Relaxed surfaces of Sc3In2N2 (R-3m)

Miller indices refer to the conventional cell with roughly a = 3.2 Å, c = 38.2 Å. A slab's termination, or an adsorbate's site, needn't be the most stable one. Unless it was free, the lattice is the bulk crystal's, which may come from another functional.

A (10-17) slab (10 In, 10 N and 15 Sc atoms), relaxed in r2SCAN:
35
Lattice="3.2617 0 0 -1.6308 14.1004 0 0 0 25.9362" pbc="T T F"
In 0 3.176 7.255
Sc 1.631 5.933 7.372
N 0 7.236 7.755
In 1.631 0.548 7.956
Sc 1.631 8.884 8.139
N 0 10.444 8.279
Sc 1.631 11.841 8.475
In 1.631 4.314 9.944
Sc 0 7.045 9.941
N 1.631 8.507 10.272
Sc 0 10.145 10.517
In 0 1.784 10.578
N 1.631 11.802 10.665
Sc 0 13.212 10.973
Sc 1.631 8.377 12.463
In 0 5.631 12.655
N 0 9.812 12.779
Sc 1.631 11.46 12.968
N 0 13.108 13.157
In 1.631 3.188 13.281
Sc 0 0.442 13.473
Sc 0 9.708 14.964
N 1.631 11.118 15.271
In 1.631 7.035 15.358
Sc 0 12.775 15.42
N 0 0.312 15.665
Sc 1.631 1.774 15.995
In 0 4.505 15.992
Sc 1.631 11.079 17.461
N 0 12.476 17.657
Sc 1.631 14.036 17.797
In 0 8.272 17.981
N 1.631 1.583 18.181
Sc 0 2.886 18.564
In 1.631 5.643 18.681

A (0001) slab (2 In, 2 N and 3 Sc atoms), relaxed in r2SCAN with the first 3 atoms held:
7
Lattice="3.2617 0 0 -1.6308 2.8247 0 0 0 24.835" pbc="T T F"
N 1.631 0.942 11.076
Sc 0 0 12.417
N 0 1.883 13.759
In 0 0 7.396
Sc 0 1.883 9.946
Sc 1.631 0.942 14.889
In 0 0 17.439

A (10-14) slab (8 In, 8 N and 12 Sc atoms), relaxed in r2SCAN:
28
Lattice="3.2617 0 0 0 13.0218 0 0 0 25.5463" pbc="T T F"
In 0 5.029 7.686
Sc 1.631 7.617 7.914
N 0 8.874 8.42
Sc 1.631 10.412 8.982
N 0 11.914 9.316
In 0 2.91 9.598
Sc 1.631 0.231 9.716
In 1.631 5.77 10.333
Sc 0 8.375 10.555
N 1.631 9.767 11.056
Sc 0 11.317 11.493
N 1.631 12.901 11.858
Sc 0 1.225 12.325
In 1.631 3.8 12.371
In 0 6.771 13.175
Sc 1.631 9.346 13.222
N 0 10.692 13.688
Sc 1.631 12.276 14.053
N 0 0.804 14.491
Sc 1.631 2.196 14.992
In 0 4.801 15.213
Sc 0 10.34 15.831
In 1.631 7.661 15.948
N 1.631 11.679 16.23
Sc 0 0.159 16.564
N 1.631 1.697 17.126
Sc 0 2.953 17.632
In 1.631 5.541 17.86

A (10-14) slab (12 In, 12 N and 18 Sc atoms), relaxed in r2SCAN:
42
Lattice="3.2617 0 0 0 13.0218 0 0 0 30.9542" pbc="T T F"
In 0 4.915 7.692
Sc 1.631 7.527 7.933
N 0 8.786 8.441
Sc 1.631 10.32 9.019
N 0 11.825 9.377
In 0 2.812 9.646
Sc 1.631 0.135 9.788
In 1.631 5.657 10.334
Sc 0 8.273 10.572
N 1.631 9.666 11.087
Sc 0 11.213 11.55
N 1.631 12.79 11.93
Sc 0 1.103 12.423
In 1.631 3.68 12.417
In 0 6.609 13.123
Sc 1.631 9.234 13.24
N 0 10.588 13.735
Sc 1.631 12.151 14.164
N 0 0.683 14.573
Sc 1.631 2.033 15.08
In 0 4.651 15.153
In 1.631 7.554 15.801
Sc 0 10.172 15.874
N 1.631 11.521 16.381
Sc 0 0.054 16.79
N 1.631 1.617 17.219
Sc 0 2.971 17.714
In 1.631 5.596 17.831
In 0 8.524 18.537
Sc 1.631 11.102 18.531
N 0 12.436 19.025
Sc 1.631 0.992 19.404
N 0 2.539 19.867
Sc 1.631 3.931 20.382
In 0 6.548 20.62
Sc 0 12.07 21.166
In 1.631 9.392 21.308
N 1.631 0.38 21.577
Sc 0 1.884 21.935
N 1.631 3.419 22.513
Sc 0 4.678 23.022
In 1.631 7.29 23.263

A (1 0 -1 10) slab (10 In, 10 N and 15 Sc atoms), relaxed in r2SCAN:
35
Lattice="3.2617 0 0 0 15.6216 0 0 0 25.396" pbc="T T F"
In 0 3.779 7.315
Sc 1.631 10.903 8.145
Sc 1.631 1.253 8.241
N 0 12.239 8.334
N 0 15.443 8.313
In 0 8.167 8.398
Sc 1.631 13.919 8.434
In 1.631 5.657 9.367
N 1.631 1.594 10.414
Sc 0 3.051 10.397
Sc 0 12.43 10.531
N 1.631 13.917 10.611
Sc 0 15.576 10.553
In 1.631 9.799 10.954
In 0 7.486 11.926
N 0 3.368 12.568
Sc 1.631 4.838 12.599
Sc 1.631 1.703 12.698
N 0 0.037 12.828
Sc 1.631 14.188 12.797
In 0 11.541 13.47
In 1.631 9.228 14.442
Sc 0 3.451 14.843
N 1.631 5.109 14.785
Sc 0 6.597 14.865
Sc 0 0.354 14.999
N 1.631 1.811 14.982
In 1.631 13.37 16.029
Sc 1.631 5.107 16.962
In 0 10.859 16.998
N 0 3.584 17.083
N 0 6.788 17.062
Sc 1.631 2.152 17.155
Sc 1.631 8.124 17.251
In 0 15.248 18.081

A (1 0 -1 10) slab (16 In, 16 N and 24 Sc atoms), relaxed in r2SCAN:
56
Lattice="3.2617 0 0 0 15.6216 0 0 0 32.1578" pbc="T T F"
In 0 3.861 7.316
Sc 1.631 10.931 8.061
Sc 1.631 1.321 8.2
N 0 12.274 8.236
N 0 15.503 8.239
In 0 8.199 8.314
Sc 1.631 13.971 8.34
In 1.631 5.707 9.395
N 1.631 1.639 10.382
Sc 0 3.094 10.404
Sc 0 12.452 10.419
N 1.631 13.945 10.505
Sc 0 15.615 10.475
In 1.631 9.764 10.867
In 0 7.436 11.94
N 0 3.367 12.602
N 0 0.047 12.745
Sc 1.631 1.722 12.671
Sc 1.631 4.823 12.685
Sc 1.631 14.209 12.672
In 0 11.501 13.322
In 1.631 9.103 14.308
Sc 0 0.325 14.892
Sc 0 3.415 14.93
N 1.631 5.056 14.879
N 1.631 1.777 14.989
Sc 0 6.497 14.989
In 1.631 13.311 15.63
In 0 10.824 16.528
Sc 1.631 2.016 17.169
Sc 1.631 5.097 17.228
N 0 6.736 17.169
N 0 3.457 17.279
Sc 1.631 8.188 17.266
In 0 15.031 17.85
In 1.631 12.633 18.836
N 1.631 8.465 19.413
Sc 0 3.689 19.473
Sc 0 6.79 19.486
Sc 0 9.925 19.486
N 1.631 5.146 19.556
In 1.631 1.076 20.218
In 0 14.37 21.291
Sc 1.631 8.519 21.682
N 0 10.189 21.652
Sc 1.631 11.683 21.739
Sc 1.631 5.419 21.754
N 0 6.873 21.776
In 0 2.805 22.763
In 1.631 0.314 23.844
Sc 0 10.163 23.818
N 1.631 8.631 23.919
N 1.631 11.86 23.922
Sc 0 7.192 23.958
Sc 0 13.203 24.096
In 1.631 4.651 24.842

A (01-12) slab (8 In, 8 N and 12 Sc atoms), relaxed in r2SCAN with the first 12 atoms held:
28
Lattice="3.2617 0 0 0 12.6067 0 0 0 27.7321" pbc="T T F"
In 1.631 6.429 11.728
Sc 0 1.288 11.903
Sc 1.631 11.341 12.47
Sc 0 8.787 13.036
In 1.631 3.646 13.212
N 0 12.527 13.601
N 1.631 9.733 14.131
In 0 6.007 14.521
Sc 1.631 0.866 14.696
Sc 0 10.919 15.263
Sc 1.631 8.365 15.829
In 0 3.224 16.005
Sc 0 9.67 7.687
N 1.631 10.579 8.608
In 0 6.808 8.842
Sc 0 11.735 9.858
In 0 4.138 10.218
Sc 1.631 9.139 10.275
N 1.631 0.248 10.898
N 0 10.176 11.365
N 1.631 12.084 16.367
N 0 9.405 16.834
Sc 0 0.514 17.457
In 1.631 5.515 17.514
Sc 1.631 10.525 17.874
In 1.631 2.845 18.89
N 0 11.681 19.124
Sc 1.631 12.59 20.045

A (20-25) slab (16 In, 16 N and 24 Sc atoms), relaxed in r2SCAN with the first 25 atoms held:
56
Lattice="3.2617 0 0 -1.6308 25.3711 0 0 0 27.8661" pbc="T T F"
Sc 0 0 11.623
Sc 0 10.2 11.613
Sc 1.631 15.171 11.633
In 0 17.829 12.089
N 1.631 1.493 12.299
N 1.631 11.455 12.335
In 1.631 20.49 12.545
Sc 0 2.748 13.021
Sc 0 12.948 13.011
Sc 0 23.148 13.001
In 1.631 5.405 13.477
N 1.631 14.441 13.687
N 1.631 24.402 13.723
In 0 8.066 13.933
Sc 1.631 0.524 14.399
Sc 1.631 10.724 14.389
Sc 0 15.695 14.408
In 1.631 18.353 14.865
N 0 2.017 15.075
N 0 11.979 15.11
In 0 21.014 15.321
Sc 1.631 3.272 15.796
Sc 1.631 13.472 15.787
Sc 1.631 23.672 15.777
In 0 5.929 16.253
Sc 0 22.151 7.675
N 1.631 23.317 8.234
In 0 7.169 8.492
Sc 1.631 9.803 8.941
Sc 0 24.819 9.025
N 0 0.895 9.585
N 0 10.994 9.586
In 0 19.831 9.769
Sc 1.631 2.166 10.201
In 0 4.871 10.317
Sc 1.631 22.547 10.294
Sc 1.631 12.463 10.397
N 0 13.901 10.995
N 0 23.892 10.972
In 1.631 7.562 11.163
N 0 14.946 16.449
N 0 24.979 16.383
Sc 0 1.006 17.014
In 1.631 8.601 17.107
Sc 1.631 16.264 17.15
Sc 0 11.3 17.204
In 0 18.836 17.602
N 1.631 2.486 17.819
N 1.631 12.56 17.82
In 1.631 21.548 18.259
Sc 0 14.011 18.402
Sc 0 3.675 18.468
In 1.631 6.305 18.932
N 1.631 15.472 19.187
Sc 0 16.677 19.821
In 1.631 19.347 20.254

A (01-11) slab (22 In, 22 N and 33 Sc atoms), relaxed in r2SCAN with the first 37 atoms held:
77
Lattice="3.2617 0 0 -1.6308 37.5023 0 0 0 28.4121" pbc="T T F"
In 0 4.528 11.764
In 1.631 19.552 11.954
Sc 0 34.572 12.144
N 0 10.667 12.227
Sc 1.631 24.505 12.328
N 1.631 0.841 12.429
Sc 0 14.438 12.512
In 1.631 29.458 12.702
In 1.631 6.98 12.893
Sc 0 22 13.083
N 1.631 35.597 13.166
Sc 1.631 11.933 13.267
N 0 25.772 13.368
Sc 0 1.866 13.451
In 1.631 16.887 13.641
In 0 31.911 13.832
Sc 0 9.429 14.022
N 1.631 23.025 14.105
Sc 0 36.864 14.206
N 0 13.2 14.307
Sc 1.631 26.797 14.39
In 1.631 4.315 14.58
In 0 19.339 14.771
N 1.631 10.454 15.044
Sc 1.631 34.359 14.961
Sc 0 24.292 15.145
N 0 0.629 15.246
Sc 1.631 14.225 15.329
In 0 29.246 15.519
In 0 6.767 15.71
Sc 1.631 21.788 15.9
N 0 35.384 15.983
Sc 0 11.721 16.084
N 1.631 25.559 16.185
Sc 1.631 1.654 16.268
In 0 16.674 16.458
In 1.631 31.698 16.649
Sc 0 22.421 7.682
In 0 32.387 8.401
N 1.631 23.41 8.524
Sc 0 9.906 8.607
In 0 19.683 9.059
N 1.631 10.875 9.466
Sc 1.631 34.871 9.461
Sc 0 24.647 9.669
In 0 29.735 9.719
In 0 7.102 10.022
Sc 1.631 22.121 10.309
N 0 35.864 10.382
Sc 0 12.125 10.63
In 0 17.138 10.629
N 1.631 25.876 10.599
In 1.631 32.183 11.085
Sc 1.631 9.564 11.232
N 0 23.249 11.315
Sc 0 27.004 11.454
Sc 1.631 37.106 11.529
N 1.631 13.319 11.587
N 0 22.909 16.825
Sc 1.631 9.242 16.873
Sc 1.631 36.611 16.875
N 1.631 12.964 17.097
Sc 0 26.669 17.173
In 0 4.166 17.422
N 0 10.302 17.8
In 1.631 19.08 17.788
Sc 1.631 24.106 17.781
N 1.631 0.367 18.047
Sc 0 14.087 18.104
In 1.631 29.147 18.381
Sc 1.631 11.552 18.731
Sc 0 1.337 18.888
N 0 25.359 18.947
In 1.631 16.523 19.354
Sc 1.631 26.334 19.794
N 0 12.779 19.88
Sc 1.631 13.767 20.727

A (10-11) slab (8 In, 8 N and 12 Sc atoms), relaxed in r2SCAN with the first 12 atoms held:
28
Lattice="3.2617 0 0 -1.6308 12.5008 0 0 0 27.4864" pbc="T T F"
Sc 0 2.576 11.586
N 1.631 11.305 11.871
In 1.631 5.166 12.335
Sc 1.631 0.213 12.709
In 0 7.76 13.083
N 0 1.621 13.547
Sc 1.631 10.351 13.832
Sc 1.631 2.788 14.403
N 0 11.518 14.688
In 0 5.379 15.152
Sc 0 0.426 15.526
In 1.631 7.973 15.9
In 0 7.399 7.614
Sc 1.631 10.012 8.33
N 0 11.13 9.106
In 0 4.98 9.353
Sc 0 0.006 10.06
In 1.631 7.598 10.301
N 1.631 1.34 10.843
Sc 0 10.097 11.027
N 1.631 1.817 16.337
Sc 0 10.602 16.685
Sc 0 3.077 17.164
N 1.631 11.793 17.442
In 1.631 5.716 17.985
Sc 1.631 0.671 18.166
N 0 2.071 19.122
Sc 1.631 3.168 19.808

A (10-10) slab (22 In, 22 N and 33 Sc atoms), relaxed in r2SCAN with the first 35 atoms held:
77
Lattice="3.2617 0 0 0 37.3957 0 0 0 28.0818" pbc="T T F"
Sc 1.631 2.441 12.158
Sc 1.631 10.025 12.158
N 1.631 13.807 12.158
In 1.631 19.963 12.158
Sc 1.631 24.93 12.158
In 1.631 29.898 12.158
N 1.631 36.054 12.158
Sc 0 0 13.099
In 0 4.967 13.099
N 0 11.124 13.099
Sc 0 14.906 13.099
Sc 0 22.49 13.099
N 0 26.272 13.099
In 0 32.428 13.099
N 1.631 1.342 14.041
In 1.631 7.498 14.041
Sc 1.631 12.465 14.041
In 1.631 17.433 14.041
N 1.631 23.589 14.041
Sc 1.631 27.371 14.041
Sc 1.631 34.955 14.041
Sc 0 2.441 14.982
Sc 0 10.025 14.982
N 0 13.807 14.982
In 0 19.963 14.982
Sc 0 24.93 14.982
In 0 29.898 14.982
N 0 36.054 14.982
Sc 1.631 0 15.924
In 1.631 4.967 15.924
N 1.631 11.124 15.924
Sc 1.631 14.906 15.924
Sc 1.631 22.49 15.924
N 1.631 26.272 15.924
In 1.631 32.428 15.924
Sc 0 22.556 7.672
N 1.631 23.596 8.448
Sc 1.631 35.022 8.607
In 0 19.901 9.249
N 0 36.056 9.384
Sc 0 10.144 9.519
Sc 0 24.902 9.509
In 1.631 32.315 10.236
N 1.631 11.173 10.287
Sc 1.631 22.42 10.321
N 1.631 26.217 10.339
Sc 1.631 37.38 10.456
In 0 17.473 11.022
In 0 7.435 11.191
N 0 23.614 11.241
Sc 0 27.343 11.184
Sc 0 34.879 11.248
N 0 1.295 11.297
Sc 0 12.516 11.36
Sc 0 12.425 16.728
N 0 1.332 16.844
In 0 17.362 16.803
N 0 23.667 16.76
Sc 0 27.414 16.856
In 0 7.466 17.038
Sc 0 34.973 16.984
Sc 1.631 24.938 17.639
N 1.631 36.16 17.75
Sc 1.631 2.526 17.765
N 1.631 13.75 17.779
In 1.631 29.856 17.766
In 1.631 19.916 17.96
Sc 0 0.055 18.586
Sc 0 14.805 18.626
N 0 26.242 18.694
In 0 5.037 18.835
In 0 32.389 18.929
In 1.631 17.366 19.488
N 1.631 1.37 19.638
Sc 1.631 27.299 19.551
Sc 0 2.405 20.423
In 0 29.847 20.463

A (02-21) slab (16 In, 16 N and 24 Sc atoms), relaxed in r2SCAN with the first 28 atoms held:
56
Lattice="3.2617 0 0 -1.6308 24.9483 0 0 0 28.7271" pbc="T T F"
Sc 1.631 9.84 11.684
N 1.631 13.619 11.827
In 1.631 19.771 12.059
Sc 1.631 24.735 12.247
In 0 4.751 12.434
N 0 10.903 12.666
Sc 0 14.682 12.809
Sc 0 22.261 13.095
N 1.631 1.092 13.238
In 1.631 7.244 13.47
Sc 1.631 12.208 13.658
In 1.631 17.172 13.845
N 1.631 23.323 14.078
Sc 0 2.155 14.22
Sc 0 9.733 14.507
N 0 13.513 14.649
In 0 19.664 14.882
Sc 0 24.628 15.069
In 1.631 4.644 15.257
N 1.631 10.796 15.489
Sc 1.631 14.575 15.632
Sc 1.631 22.154 15.918
N 0 0.985 16.061
In 0 7.137 16.293
Sc 0 12.101 16.481
In 0 17.065 16.668
N 0 23.217 16.9
Sc 1.631 2.048 17.043
Sc 0 22.516 7.681
N 1.631 23.533 8.492
Sc 0 10.047 9.055
In 0 19.817 9.16
Sc 0 24.805 9.595
N 1.631 11.049 9.864
Sc 1.631 22.295 10.318
N 0 1.138 10.475
In 0 7.283 10.605
In 0 17.319 10.818
Sc 0 12.359 10.984
N 0 23.455 11.279
Sc 1.631 2.232 11.364
N 1.631 13.396 17.449
Sc 1.631 9.641 17.451
Sc 1.631 24.488 17.753
In 1.631 19.521 17.902
In 0 4.469 18.034
N 0 10.799 18.262
Sc 0 14.561 18.409
N 1.631 0.83 18.844
Sc 1.631 12.061 19.145
In 1.631 6.965 19.284
In 1.631 17.04 19.571
Sc 0 1.852 19.736
N 0 13.341 20.241
In 1.631 4.372 20.729
Sc 1.631 14.358 21.049
